Relaxed structures: Fm-3m Ar(111) on Fd-3m Ge(111)

9 cells of Ar(111) on 7 of Ge(111), with [01-1] along [2-31]; the film is strained by −3.6% and −3.6% in the plane and +3.1% along its normal. The learned potential PET-MAD placed the film on the substrate, for up to three pairs of terminations. DFT then relaxed up to 6 Å on each side of the interface, with the rest of the substrate held and the rest of the film rigid, and the same atoms of each slab alone.

The interface (Ar63Ge98H7), relaxed in r2SCAN+rVV10:
168
Lattice="-2.0004 10.3944 0 -8.0016 -6.9296 0 0 0 60.48" pbc="T T F"
H -7.991 -2.309 7.672
H -3.99 -2.309 7.672
H -5.991 1.156 7.672
H -1.99 1.156 7.672
H -7.991 4.621 7.672
H -3.99 4.621 7.672
H -1.99 8.085 7.672
Ge -7.993 -2.308 9.214
Ge -3.992 -2.308 9.214
Ge -5.992 1.157 9.214
Ge -1.992 1.157 9.214
Ge -7.993 4.622 9.214
Ge -3.992 4.622 9.214
Ge -1.992 8.086 9.214
Ge -7.994 -4.618 9.993
Ge -5.993 -1.153 9.993
Ge -1.992 -1.153 9.993
Ge -7.994 2.312 9.993
Ge -3.993 2.312 9.993
Ge -5.993 5.776 9.993
Ge -1.992 5.776 9.993
Ge -7.994 -4.619 12.438
Ge -5.994 -1.154 12.438
Ge -1.993 -1.154 12.438
Ge -7.994 2.31 12.438
Ge -3.993 2.31 12.438
Ge -5.994 5.775 12.438
Ge -1.993 5.775 12.438
Ge -5.994 -3.464 13.26
Ge -7.995 0 13.26
Ge -3.994 0 13.26
Ge -9.995 3.465 13.26
Ge -5.994 3.465 13.26
Ge -1.994 3.465 13.26
Ge -3.994 6.93 13.26
Ge -6.001 -3.465 15.709
Ge -8.002 0 15.709
Ge -4.001 0 15.709
Ge 0 0 15.709
Ge -6.001 3.465 15.709
Ge -2 3.465 15.709
Ge -4.001 6.93 15.709
Ge -8.002 -2.31 16.526
Ge -4.001 -2.31 16.526
Ge -6.001 1.155 16.526
Ge -2 1.155 16.526
Ge -8.002 4.62 16.526
Ge -4.001 4.62 16.526
Ge -2 8.084 16.526
Ge -8.002 -2.31 18.976
Ge -4.001 -2.31 18.976
Ge -6.001 1.155 18.976
Ge -2 1.155 18.976
Ge -8.002 4.62 18.976
Ge -4.001 4.62 18.976
Ge -2 8.084 18.976
Ge -8.002 -4.62 19.792
Ge -6.001 -1.155 19.792
Ge -2 -1.155 19.792
Ge -8.002 2.31 19.792
Ge -4.001 2.31 19.792
Ge -6.001 5.775 19.792
Ge -2 5.775 19.792
Ge -8.002 -4.62 22.242
Ge -6.001 -1.155 22.242
Ge -2 -1.155 22.242
Ge -8.002 2.31 22.242
Ge -4.001 2.31 22.242
Ge -6.001 5.775 22.242
Ge -2 5.775 22.242
Ge -6.001 -3.465 23.059
Ge -8.002 0 23.059
Ge -4.001 0 23.059
Ge 0 0 23.059
Ge -6.001 3.465 23.059
Ge -2 3.465 23.059
Ge -4.001 6.93 23.059
Ge -7.99 -6.907 25.521
Ge -5.991 -3.484 25.513
Ge -7.984 0.026 25.513
Ge -4.021 0.007 25.52
Ge -6.004 3.474 25.544
Ge -2.027 3.472 25.511
Ge -3.997 6.918 25.517
Ge -8.001 -2.308 26.251
Ge -3.993 -2.306 26.316
Ge -2.003 1.152 26.315
Ge -2.002 8.093 26.309
Ge -5.993 1.147 26.406
Ge -8.009 4.628 26.411
Ge -3.994 4.631 26.394
Ge -3.997 -2.476 28.813
Ge -7.988 -2.283 28.762
Ge -2.145 1.271 28.814
Ge -1.832 8.201 28.811
Ge -5.986 1.391 28.914
Ge -7.815 4.536 28.915
Ge -4.174 4.544 28.887
Ge -7.929 -4.697 29.094
Ge -1.989 -1.136 29.104
Ge -5.927 -1.025 29.113
Ge -2.107 5.796 29.077
Ge -7.975 2.328 30.085
Ge -3.992 2.356 30.079
Ge -5.986 5.775 30.087
Ar -3.579 -0.721 32.513
Ar -1.762 5.162 32.622
Ar -6.346 -2.938 32.731
Ar -0.919 1.596 32.658
Ar -6.774 0.53 33.321
Ar -2.227 8.576 33.483
Ar -7.558 4.029 33.659
Ar -4.136 2.836 34.015
Ar -5.016 6.452 33.989
Ar -2.292 0.088 35.917
Ar -7.549 -4.49 36.019
Ar -8.306 -0.986 36.136
Ar -4.94 -2.207 36.855
Ar -5.567 1.249 36.937
Ar -8.908 2.506 36.895
Ar -6.163 4.733 36.963
Ar -2.757 3.555 37.097
Ar -3.511 7.11 37.06
Ar -5.504 -4.106 39.977
Ar -2.837 -1.796 39.977
Ar -6.171 -0.641 39.977
Ar -0.17 0.514 39.977
Ar -3.504 1.669 39.977
Ar -6.838 2.824 39.977
Ar -0.837 3.979 39.977
Ar -4.171 5.134 39.977
Ar -1.503 7.444 39.977
Ar -6.838 -2.566 43.058
Ar -4.171 -0.256 43.058
Ar -7.505 0.899 43.058
Ar -1.504 2.054 43.058
Ar -4.838 3.209 43.058
Ar -8.171 4.364 43.058
Ar -2.17 5.519 43.058
Ar -5.504 6.674 43.058
Ar -2.837 8.984 43.058
Ar -7.505 -4.491 46.14
Ar -4.838 -2.181 46.14
Ar -8.171 -1.026 46.14
Ar -2.17 0.129 46.14
Ar -5.504 1.284 46.14
Ar -8.838 2.439 46.14
Ar -2.837 3.594 46.14
Ar -6.171 4.749 46.14
Ar -3.504 7.059 46.14
Ar -5.519 -4.124 49.41
Ar -2.852 -1.814 49.41
Ar -6.186 -0.659 49.41
Ar -0.185 0.496 49.41
Ar -3.519 1.65 49.41
Ar -6.853 2.805 49.41
Ar -0.852 3.96 49.41
Ar -4.186 5.115 49.41
Ar -1.518 7.425 49.41
Ar -6.842 -2.593 52.572
Ar -4.174 -0.283 52.572
Ar -7.508 0.872 52.572
Ar -1.507 2.027 52.572
Ar -4.841 3.181 52.572
Ar -8.175 4.336 52.572
Ar -2.174 5.491 52.572
Ar -5.508 6.646 52.572
Ar -2.841 8.956 52.572

The strained slab of Fm-3m Ar(111) alone (Ar63), relaxed in r2SCAN+rVV10:
63
Lattice="-2.0004 10.3944 0 -8.0016 -6.9296 0 0 0 33.6" pbc="T T F"
Ar -2.959 -0.687 6.517
Ar -1.214 5.24 6.511
Ar -6.362 0.791 6.873
Ar -8.153 -5.206 6.986
Ar -4.558 6.208 7.803
Ar -5.797 -2.577 7.905
Ar -3.452 2.735 7.916
Ar -1.814 8.544 7.911
Ar -7.13 3.914 8.375
Ar -8.275 -0.978 10.089
Ar -2.159 0.072 10.092
Ar -5.556 1.388 10.549
Ar -7.397 -4.5 10.551
Ar -3.515 7.084 11.183
Ar -4.891 -2.006 11.399
Ar -2.687 3.517 11.416
Ar -8.868 2.459 11.451
Ar -6.105 4.805 11.595
Ar -8.07 -6.364 14.494
Ar -5.403 -4.055 14.494
Ar -8.737 -2.9 14.494
Ar -2.736 -1.745 14.494
Ar -6.07 -0.59 14.494
Ar -9.404 0.565 14.494
Ar -3.403 1.72 14.494
Ar -6.737 2.875 14.494
Ar -4.069 5.185 14.494
Ar -6.737 -2.515 17.576
Ar -4.069 -0.205 17.576
Ar -7.404 0.95 17.576
Ar -1.402 2.105 17.576
Ar -4.736 3.26 17.576
Ar -8.07 4.415 17.576
Ar -2.069 5.57 17.576
Ar -5.403 6.725 17.576
Ar -2.736 9.035 17.576
Ar -7.404 -4.439 20.657
Ar -4.736 -2.13 20.657
Ar -8.07 -0.975 20.657
Ar -2.069 0.18 20.657
Ar -5.403 1.335 20.657
Ar -8.737 2.49 20.657
Ar -2.736 3.645 20.657
Ar -6.07 4.8 20.657
Ar -3.403 7.11 20.657
Ar -8.085 -6.383 23.927
Ar -5.418 -4.073 23.927
Ar -8.752 -2.918 23.927
Ar -2.751 -1.763 23.927
Ar -6.085 -0.608 23.927
Ar -9.419 0.547 23.927
Ar -3.418 1.702 23.927
Ar -6.752 2.856 23.927
Ar -4.085 5.166 23.927
Ar -6.74 -2.542 27.089
Ar -4.073 -0.232 27.089
Ar -7.407 0.923 27.089
Ar -1.406 2.078 27.089
Ar -4.74 3.233 27.089
Ar -8.074 4.388 27.089
Ar -2.073 5.542 27.089
Ar -5.407 6.697 27.089
Ar -2.74 9.007 27.089
